Relaxed structures: amorphous Hf33Y25Si24Zr18 oxynitride with 49% N

A learned potential made each cell by melting and quenching, and DFT then relaxed it at 0 K.

A cell of the glass, with its volume free (Hf13N30O30Si10Y10Zr7), relaxed in r2SCAN+rVV10:
100
Lattice="10.9847 0 0 0 10.9847 0 0 0 10.9847" pbc="T T T"
O 6.828 1.988 0.116
O 7.976 4.629 0.106
O 3.857 2.944 0.363
N 3.123 9.338 0.609
Si 3.098 4.385 0.696
N 10.412 5.329 0.672
O 1.816 0.699 0.991
Hf 7.46 8.29 1.094
O 4.534 5.078 1.245
Y 10.725 0.462 1.329
O 0.836 7.909 1.347
Hf 9.405 3.624 1.62
Y 5.874 3.083 1.686
N 1.823 4.164 1.719
Zr 3.471 0.031 1.841
O 2.922 6.859 1.849
N 5.694 7.492 1.816
Si 2.347 8.44 1.773
Hf 0.755 5.923 2.133
O 8.194 9.979 2.074
Si 4.483 6.414 2.235
N 5.29 0.856 2.55
N 10.311 2.083 2.834
O 7.874 4.476 2.881
O 7.678 2.068 3.048
N 8.227 7.477 3.142
O 0.079 10.15 3.128
O 10.543 4.611 3.203
N 2.763 9.263 3.184
Hf 7.04 0.086 3.356
Y 1.328 2.976 3.624
N 2.56 1.019 3.654
N 4.788 3.515 3.769
Zr 9.526 9.002 3.771
N 4.623 6.181 3.87
N 10.933 7.135 3.865
Si 9.148 1.769 3.998
Hf 6.35 7.305 4.035
Zr 9.192 5.846 4.145
Zr 1.644 10.356 4.338
Zr 4.469 1.624 4.389
N 8.777 0.186 4.542
O 6.214 9.484 4.469
Zr 7.003 3.621 4.713
Si 3.995 4.82 4.707
N 2.239 4.899 4.685
O 7.27 5.712 5.109
N 8.946 2.972 5.228
Hf 1.071 6.357 5.435
N 6.283 1.723 5.488
O 9.257 8.657 5.709
O 0.729 2.252 5.875
O 5.815 7.646 6.034
O 0.861 9.1 6
Si 5.728 9.274 6.068
O 3.628 1.905 6.236
N 10.216 5.61 6.228
N 4.743 4.671 6.267
O 4.207 9.744 6.291
Hf 10.383 3.506 6.68
Y 8.029 0.754 6.786
O 2.365 6.961 6.81
Si 10.377 9.09 6.814
O 6.794 9.857 7.119
Hf 5.285 2.758 7.216
Hf 6.225 5.934 7.222
Zr 2.591 8.957 7.33
O 10.071 10.591 7.345
Hf 2.091 2.011 7.5
O 6.972 4.021 7.584
Si 9.62 6.355 7.717
O 8.032 6.8 7.655
O 2.033 10.925 7.778
O 1.138 3.902 7.855
O 9.509 2.269 7.98
N 10.36 7.904 8.027
Y 3.225 5.32 8.159
O 6.418 1.567 8.406
N 3.816 3.037 8.6
N 5.036 6.528 8.708
Y 7.916 8.763 8.875
N 9.742 5.231 9.034
N 2.444 8.561 9.235
N 8.253 0.022 9.323
Hf 10.089 0.639 9.262
Y 7.965 3.088 9.469
N 1.75 1.809 9.606
Si 3.444 2.089 9.959
Hf 2.185 10.615 10.029
Hf 6.285 0.365 10.088
Y 0.545 3.808 10.083
Y 0.25 8.041 10.157
N 4.17 0.57 10.266
O 2.547 5.11 10.314
N 0.112 10.205 10.345
Y 4.53 7.963 10.388
N 6.402 9.239 10.527
Si 9.115 5.765 10.593
N 8.753 7.43 10.707
N 9.891 2.304 10.894

A cell of the glass, with its volume free (Hf13N28O31Si9Y10Zr7), relaxed in r2SCAN+rVV10:
98
Lattice="10.9462 0 0 0 10.9462 0 0 0 10.9462" pbc="T T T"
N 7.507 2.277 0.409
N 1.832 4.421 0.428
N 0.421 9.465 0.4
N 3.042 10.876 0.354
N 9.743 4.642 0.702
Hf 2.568 8.847 0.658
Hf 6.164 4.082 0.831
N 9.675 7.346 0.958
N 5.876 10.893 1.137
Zr 9.57 2.566 1.214
Y 6.359 8.556 1.251
Hf 0.477 5.681 1.514
O 0.193 1.158 1.656
Si 6.718 1.383 1.715
N 1.703 7.277 1.671
N 4.281 5.176 1.839
Si 2.788 4.288 1.887
Hf 8.5 5.976 2.06
O 4.166 8.312 2.081
N 5.615 2.556 2.285
O 2.927 2.725 2.328
O 6.906 6.972 2.643
Y 0.269 8.597 2.746
N 8.071 1.203 2.797
O 7.573 4.326 2.855
O 2.127 9.93 2.915
N 1.776 5.026 3.071
O 10.091 3.261 3.18
O 10.207 6.047 3.235
Hf 3.014 6.807 3.236
Si 4.297 2.535 3.303
Zr 4.218 10.082 3.279
Y 1.511 1.126 3.396
O 6.227 9.374 3.648
O 3.853 1.041 3.771
Y 5.79 5.272 3.957
Zr 8.298 2.83 4.13
O 9.76 9.072 4.285
Y 7.993 10.432 4.325
O 1.644 7.726 4.414
Zr 0.231 4.628 4.523
N 4.285 3.627 4.611
O 1.086 2.746 4.789
N 4.468 6.821 4.848
N 4.075 9.671 5.24
O 1.228 0.1 5.388
N 6.681 2.605 5.519
O 7.103 6.231 5.543
Zr 5.856 8.243 5.492
O 8.893 1.157 5.559
N 9.228 4.24 5.754
Si 9.62 8.418 5.838
Hf 2.064 9.196 5.817
Si 5.072 3.029 6.018
O 1.583 4.884 6.02
O 9.681 6.782 5.966
O 8.036 8.832 6.021
Si 8.469 5.718 6.242
O 6.587 0.133 6.329
Si 7.492 1.469 6.522
Hf 2.002 2.966 6.522
N 3.929 1.892 6.729
Y 3.473 5.81 6.745
N 10.894 9.029 6.759
Y 10.67 0.403 6.949
Hf 4.516 10.838 7.007
N 5.238 4.196 7.233
O 2.367 7.631 7.238
O 5.462 8.89 7.348
N 0.331 2.537 7.575
Hf 9.493 3.457 7.678
N 2.799 10.015 7.765
O 8.151 5.492 7.906
N 8.205 1.839 8.015
O 2.526 4.227 8.432
N 4.684 6.52 8.637
Zr 0.9 8.741 8.637
Hf 6.124 5.198 8.713
Hf 3.957 8.419 8.678
Y 4.144 2.51 8.974
O 10.368 4.736 8.989
O 0.247 10.669 8.978
N 5.256 0.485 9.288
O 10.014 7.886 9.439
Hf 0.996 3.516 9.632
O 2.174 1.919 9.73
Y 7.501 0.593 9.816
N 2.377 7.768 9.892
N 5.101 4.107 10.133
Hf 9.17 5.985 10.105
O 10.51 2.172 10.367
Y 3.438 5.734 10.406
O 4.793 9.04 10.537
Zr 1.006 0.539 10.77
Si 4.674 10.767 10.774
N 7.305 5.741 10.919
Si 9.865 8.735 10.909
O 8.469 9.632 10.87

A cell of the glass, with its volume free (Hf13N30O30Si10Y10Zr7), relaxed in r2SCAN+rVV10:
100
Lattice="10.8862 0 0 0 10.8862 0 0 0 10.8862" pbc="T T T"
Si 5.027 5.375 0.111
O 6.304 1.832 0.315
N 9.165 4.498 0.289
Hf 2.625 3.97 0.376
Zr 8.069 9.318 0.395
N 3.682 1.98 0.477
N 2.058 9.638 0.626
Hf 2.041 0.901 0.82
O 10.79 1.246 0.787
N 6.479 5.032 0.894
Si 0.644 8.739 1.025
Zr 10.584 3.423 1.164
O 8.601 7.367 1.187
N 3.806 5.768 1.289
O 10.17 9.631 1.256
O 0.974 5.089 1.362
N 4.751 8.819 1.833
O 1.65 2.72 1.958
Y 5.271 0.769 2.142
N 7.634 10.509 2.062
O 9.09 2.458 2.347
Zr 9.604 0.536 2.393
N 1.07 7.964 2.51
Y 7.317 3.79 2.601
N 2.978 0.484 2.696
Hf 5.141 6.862 2.656
Zr 2.951 9.267 2.712
Hf 2.056 5.971 2.813
Si 8.431 6.972 2.777
N 8.802 5.373 3.085
N 6.985 7.61 3.469
O 5.745 2.461 3.564
O 9.454 8.036 3.572
O 0.204 0.784 3.714
N 3.519 7.2 3.742
O 2.773 4.294 3.795
Hf 7.408 9.646 3.824
Zr 1.86 1.981 3.855
O 5.88 5.219 3.912
Si 0.149 7.804 3.99
N 5.683 10.565 4.277
N 0.631 6.166 4.503
O 8.576 0.226 4.632
Hf 9.702 4.752 4.744
Hf 4.689 3.785 4.774
N 2.936 9.584 4.901
N 0.383 3.287 5.018
O 8.438 3.168 5.275
N 0.326 8.847 5.278
O 3.1 2.549 5.445
Si 4.553 9.935 5.354
Y 6.764 6.565 5.626
Y 6.734 1.416 5.67
Y 10.076 1.515 5.784
Hf 1.87 4.48 5.771
Hf 3.213 7.503 5.771
O 3.979 5.432 5.893
Si 1.532 9.829 5.904
N 8.947 6.022 6.17
N 5.043 8.433 6.154
O 1.373 0.541 6.251
O 5.559 3.089 6.376
O 4.539 0.121 6.616
O 1.971 6.299 6.937
Y 10.846 7.164 6.952
O 2.053 8.871 7.187
N 7.138 0.007 7.563
Y 3.11 1.585 7.558
O 6.154 5.651 7.551
N 2.074 3.652 7.695
Y 8.601 4.333 7.768
N 9.104 2.092 7.936
O 7.013 8.065 7.944
Zr 5.505 9.617 7.973
Y 3.943 5.157 8.168
N 10.715 9.902 8.221
Hf 8.744 9.65 8.361
N 10.624 5.386 8.615
Si 6.607 6.677 8.757
O 5.096 1.578 8.929
Si 1.114 4.402 8.953
Hf 7.383 1.438 9.072
N 3.759 9.35 9.088
Hf 1.673 9.47 9.208
O 1.885 0.575 9.406
Y 10.594 1.207 9.361
O 7.254 3.491 9.454
N 7.92 5.954 9.473
O 2.279 5.361 9.694
O 8.995 8.235 9.716
N 5.202 6.669 9.807
N 8.591 0.047 9.982
N 4.528 4.009 10.093
N 0.893 3.215 10.216
O 6.245 9.305 10.213
Zr 9.815 6.392 10.321
Si 4.97 2.369 10.37
O 0.556 7.831 10.536
Si 7.618 4.662 10.551
Hf 4.501 8.465 10.694

A cell of the glass, with its volume free (Hf14N30O32Si9Y10Zr8), relaxed in r2SCAN+rVV10:
103
Lattice="11.0587 0 0 0 11.0587 0 0 0 11.0587" pbc="T T T"
N 7.499 8.015 0.121
N 1.508 1.732 0.248
Hf 5.487 6.921 0.225
Y 4.154 10.242 0.201
Y 9.352 6.505 0.312
Hf 1.633 5.592 0.447
N 10.637 4.159 0.488
N 0.468 7.233 0.643
O 5.122 1.227 0.66
O 10.603 10.376 0.815
N 2.062 9.614 0.889
Hf 3.422 2.486 1.072
Si 0.608 2.936 1.107
Si 6.953 4.835 1.335
O 7.722 0.224 1.537
N 7.192 3.124 1.459
N 4.946 8.501 1.493
Zr 1.183 0.155 1.8
N 1.907 3.794 1.811
N 5.465 5.471 1.872
O 8.253 5.561 2.049
Y 7.319 9.192 2.083
O 10.757 1.99 2.166
Hf 6.344 1.424 2.333
Zr 1.535 8.031 2.264
O 3.046 0.931 2.407
O 2.27 6.209 2.375
Y 9.257 3.726 2.545
O 4.605 3.045 2.737
Si 5.041 4.591 3.25
Si 4.676 8.733 3.221
O 8.318 7.881 3.464
N 5.675 10.112 3.502
Hf 1.758 4.658 3.737
O 0.058 7.961 3.662
O 0.717 10.788 3.744
O 10.836 4.679 3.803
N 3.051 8.715 3.891
O 5.359 7.461 4.077
O 3.776 4.973 4.215
O 6.335 4.516 4.252
N 8.684 10.662 4.344
Y 10.152 1.175 4.387
N 6.196 1.507 4.364
Y 3.849 1.599 4.61
N 8.825 2.991 4.568
O 1.837 2.808 4.899
Y 7.239 6.507 4.933
Zr 9.298 8.86 4.881
O 1.614 6.309 5.065
Si 0.259 7.201 5.149
Zr 1.791 9.795 5.148
Hf 6.778 10.731 5.129
Y 3.8 6.823 5.519
Hf 7.019 2.996 5.634
N 9.795 6.579 5.645
Hf 9.801 4.509 5.721
O 7.524 8.72 5.924
N 2.918 0.107 6.076
O 4.877 2.983 6.127
N 0.314 8.609 6.152
Si 1.079 2.674 6.403
N 10.904 1.514 6.47
N 7.953 4.63 6.636
O 5.784 6.662 6.618
N 0.495 4.299 6.757
O 7.65 1.198 6.859
O 5.705 10.305 6.875
O 3.711 8.417 7.346
N 3.145 5.325 7.64
Zr 6.139 8.324 7.633
N 2.144 2.71 7.793
Hf 3.766 10.518 7.802
Zr 4.264 3.296 7.948
Hf 9.578 1.143 8.013
Si 1.691 4.462 7.97
Y 10.414 7.216 8.025
O 4.674 1.285 8.416
N 7.912 7.534 8.417
Zr 7.533 5.436 8.536
Hf 6.598 0.424 8.561
O 6.021 3.944 8.594
Hf 3.197 6.983 8.83
O 1.375 7.899 8.993
N 10.837 10.957 9.116
N 10.447 2.531 9.238
Zr 1.242 1.34 9.267
N 9.496 5.377 9.257
O 5.214 7.202 9.256
O 5.223 9.92 9.321
N 8.048 10.254 9.277
O 2.495 10.642 9.422
N 1.126 4.837 9.51
N 7.578 1.84 9.644
Si 8.205 8.63 9.739
Si 10.575 4.159 9.768
O 9.862 8.327 9.91
Hf 0.636 9.307 10.343
O 4.126 3.249 10.394
Hf 6.239 3.057 10.483
N 6.91 5.16 10.723
O 3.348 6.454 10.804
Y 9.046 0.616 10.928

A cell of the glass, with its volume free (Hf13N30O30Si10Y10Zr7), relaxed in r2SCAN+rVV10:
100
Lattice="10.8551 0 0 0 10.8551 0 0 0 10.8551" pbc="T T T"
O 8.513 10.424 0.245
Si 10.747 5.825 0.291
O 3.434 6.917 0.31
Y 10.399 1.108 0.421
Hf 2.05 2.96 0.631
Hf 5.105 3.694 0.615
O 1.397 5.104 0.609
Zr 3.651 0.041 0.651
N 6.419 5.348 0.847
Hf 8.13 3.772 1.115
Zr 5.607 7.251 1.166
N 2.012 9.155 1.182
Y 9.312 8.559 1.285
O 8.777 1.992 1.518
N 2.039 0.951 1.597
Hf 1.917 7.202 1.617
O 10.447 6.62 1.731
Y 7.107 0.632 1.823
O 0.472 2.948 1.989
O 3.619 3.751 2.003
N 7.152 8.285 2.098
N 10.522 10.398 2.094
Si 1.358 10.356 2.246
N 4.842 10.713 2.318
O 6.269 2.857 2.404
O 4.033 7.501 2.715
O 8.773 4.495 2.814
Y 4.197 2.002 3.287
Si 0.613 2.537 3.543
N 1.269 6.913 3.583
Si 9.806 10.696 3.647
Hf 4.063 9.389 3.745
N 8.093 0.021 3.771
Zr 10.176 5.777 3.795
N 1.934 9.905 3.838
Y 6.888 4.581 3.951
O 2.147 2.336 4.141
Hf 7.781 8.74 4.066
N 9.942 9.007 4.197
N 10.622 1.257 4.284
Y 3.167 6.098 4.276
O 0.134 3.909 4.366
N 8.319 6.624 4.434
O 5.066 3.249 4.752
O 5.805 8.945 4.755
Hf 0.839 8.378 5.036
O 4.088 0.293 5.076
O 5.23 5.702 5.164
Zr 2.067 0.533 5.441
N 3.414 7.862 5.53
Zr 8.963 2.051 5.719
N 7.799 3.856 5.801
Si 4.613 4.262 5.911
O 2.999 4.525 5.851
N 0.051 6.128 5.885
Hf 5.68 7.508 6.244
O 9.893 0.034 6.387
Zr 1 3.984 6.374
Hf 8.741 6.765 6.419
N 7.749 8.757 6.415
Y 5.89 10.768 6.613
N 1.912 9.815 6.756
O 7.611 1.187 6.944
O 10.28 8.335 6.938
O 2.018 1.983 6.977
N 10.285 2.837 7.04
Si 9.151 9.572 6.978
Si 3.08 8.564 7.072
Si 6.924 4.372 7.225
N 6.915 6.171 7.287
N 5.232 3.995 7.392
N 4.779 8.833 7.559
Hf 0.417 6.684 7.935
O 5.273 1.316 8.145
Y 0.272 0.859 8.151
N 1.145 4.802 8.273
O 9.425 5.918 8.274
N 2.385 7.515 8.26
Y 3.631 2.595 8.497
O 9.137 10.001 8.557
N 7.699 3.818 8.652
Hf 7.167 1.826 8.918
Hf 9.979 3.698 8.941
Si 5.221 9.108 9.234
N 6.565 10.165 9.248
O 9.209 1.756 9.405
Y 7.543 6.099 9.546
Zr 2.631 5.766 9.67
Si 8.065 9.618 9.735
O 0.657 10.426 9.847
N 0.858 2.535 9.893
Hf 1.837 8.897 9.9
N 3.758 9.651 9.882
N 3.804 4.254 9.999
O 5.747 7.696 9.994
O 8.436 8.065 10.135
N 0.577 7.134 10.243
N 9.465 4.826 10.748
O 3.875 1.903 10.793
O 6.61 2.416 10.801

A cell of the glass, with its volume free (Hf14N30O32Si10Y10Zr7), relaxed in r2SCAN+rVV10:
103
Lattice="11.0047 0 0 0 11.0047 0 0 0 11.0047" pbc="T T T"
Hf 7.424 6.009 0.048
N 10.181 2.626 0.14
N 4.357 9.02 0.323
O 2.083 7.504 0.355
Y 5.981 2.197 0.551
Y 10.931 7.878 0.578
Hf 10.965 4.63 0.681
N 1.888 4.421 0.843
Si 2.585 5.948 0.839
O 10.38 10.129 0.767
O 8.942 5.313 1.012
N 4.476 3.48 1.348
Zr 0.764 0.885 1.361
Si 9.321 2.628 1.634
N 6.349 6.678 1.579
N 4.833 0.634 1.659
O 7.719 2.791 1.8
O 6.988 9.735 1.8
N 2.096 10.34 1.835
Hf 3.337 8.606 1.959
N 0.351 6.271 2.079
O 9.072 7.905 2.1
Hf 4.925 5.283 2.248
O 9.602 1.179 2.365
N 3.177 6.395 2.392
Si 5.717 10.552 2.579
N 10.17 3.758 2.655
Y 9.049 10.094 2.713
Hf 9.434 6.085 2.874
N 1.356 1.75 3.22
Y 3.795 2.209 3.254
N 4.954 9.128 3.265
Zr 6.757 7.822 3.383
O 6.631 0.444 3.682
Si 0.321 3.058 3.803
O 5.343 3.874 3.841
Zr 1.497 6.307 3.824
O 2.178 8.498 3.913
Hf 1.779 10.562 3.947
O 5.165 6.529 4.071
Y 8.055 2.209 4.267
O 1.285 4.328 4.326
N 7.889 6.009 4.259
O 8.226 8.986 4.43
N 10.729 10.346 4.494
O 10.541 6.773 4.646
N 3.596 0.111 4.757
N 10.257 2.703 5.113
Hf 6.307 5.151 5.086
Hf 3.989 8.105 5.079
Zr 9.919 8.675 5.573
O 3.242 2.592 5.693
N 2.729 6.394 5.679
Y 6.051 10.616 5.733
O 7.541 3.649 5.823
N 5.84 8.374 5.784
O 8.071 0.817 5.98
Hf 10.671 0.908 6.048
Y 9.583 4.929 6.058
Si 3.258 0.996 6.208
N 1.597 0.551 6.716
Y 2.621 4.332 6.769
O 0.619 8.162 6.81
O 8.766 7.482 6.906
O 3.024 8.688 6.887
O 6.258 5.711 6.986
Si 2.066 7.323 6.957
O 9.969 10.228 7.111
N 4.652 0.787 7.174
O 0.325 5.414 7.264
Zr 6.682 7.728 7.462
O 7.081 9.807 7.698
O 9.901 1.848 7.901
Zr 8.331 0.348 7.974
Y 7.024 3.871 7.989
O 8.788 5.015 8.121
Hf 1.127 9.861 8.076
O 4.298 4.482 8.387
N 2.19 6.633 8.508
O 6.809 1.698 8.625
Si 5.234 1.031 8.713
Hf 9.578 7.013 8.735
Si 0.977 5.433 8.812
N 1.531 3.794 8.912
N 5.257 7.303 9.019
O 0.074 0.178 9.443
Si 4.877 5.662 9.394
N 10.611 8.719 9.432
N 2.576 9.884 9.419
Hf 0.257 2.218 9.451
Hf 3.399 8.051 9.739
O 5.437 10.713 9.674
N 8.006 7.497 9.846
N 4.396 1.893 9.9
O 6.277 4.781 9.925
N 10.868 5.91 10.019
O 8.499 10.605 9.978
Si 10.043 10.128 10.143
Zr 3.172 3.472 10.431
Y 6.523 9.138 10.623
N 3.873 5.718 10.748
Hf 3.527 0.068 10.868
N 1.892 1.61 10.858
